Relaxed crystal structures

(XeF2)(N2O4) (P-1), relaxed in rev-vdW-DF2:
{"group": "P-1", "cell": {"a": 4.647, "b": 5.194, "c": 6.283, "alpha": 78.61, "beta": 88.89, "gamma": 81.76}, "sites": [["Xe", "1a", 0, 0, 0], ["N", "2i", 0.5043, 0.634, 0.5733], ["O", "2i", 0.293, 0.7986, 0.5396], ["O", "2i", 0.2804, 0.3934, 0.3184], ["F", "2i", 0.2984, 0.2319, 0.862]]}

RbSO2F (P21/m), relaxed in rev-vdW-DF2:
{"group": "P2_1/m", "cell": {"a": 4.811, "b": 5.863, "c": 7.053, "beta": 106.72}, "sites": [["Rb", "2e", 0.1603, 0.25, 0.2837], ["S", "2e", 0.3992, 0.25, 0.8229], ["O", "4f", 0.3311, 0.041, 0.7001], ["F", "2e", 0.7974, 0.25, 0.8724]]}

CsHF2 (I4/mcm), relaxed in rev-vdW-DF2:
{"group": "I4/mcm", "cell": {"a": 6.134, "c": 7.795}, "sites": [["Cs", "4a", 0, 0, 0.25], ["H", "4d", 0, 0.5, 0], ["F", "8h", 0.1327, 0.6327, 0]]}

RbMgF3 (Pm-3m), relaxed in rev-vdW-DF2:
{"group": "Pm-3m", "cell": {"a": 4.087}, "sites": [["Rb", "1a", 0, 0, 0], ["Mg", "1b", 0.5, 0.5, 0.5], ["F", "3c", 0, 0.5, 0.5]]}

ZnPdF6 (R-3), relaxed in rev-vdW-DF2:
{"group": "R-3", "cell": {"a": 4.96, "c": 13.733}, "sites": [["Zn", "3a", 0, 0, 0], ["Pd", "3b", 0, 0, 0.5], ["F", "18f", 0.0113, 0.3526, 0.2486]]}

Li2ZrF6 (P-31m), relaxed in rev-vdW-DF2:
{"group": "P-31m", "cell": {"a": 4.994, "c": 4.666}, "sites": [["Li", "2c", "1/3", "2/3", 0], ["Zr", "1b", 0, 0, 0.5], ["F", "6k", 0.3291, 0, 0.2441]]}

BaClF (P4/nmm), relaxed in rev-vdW-DF2:
{"group": "P4/nmm", "origin": 2, "cell": {"a": 4.377, "c": 7.231}, "sites": [["Ba", "2c", 0.25, 0.25, 0.2056], ["Cl", "2c", 0.25, 0.25, 0.6478], ["F", "2a", 0.75, 0.25, 0]]}

NdOF (R-3m), relaxed in rev-vdW-DF2:
{"group": "R-3m", "cell": {"a": 3.967, "c": 19.752}, "sites": [["Nd", "6c", 0, 0, 0.2419], ["O", "6c", 0, 0, 0.1218], ["F", "6c", 0, 0, 0.3699]]}

CdF2 (Fm-3m), relaxed in rev-vdW-DF2:
{"group": "Fm-3m", "cell": {"a": 5.425}, "sites": [["Cd", "4a", 0, 0, 0], ["F", "8c", 0.25, 0.25, 0.25]]}
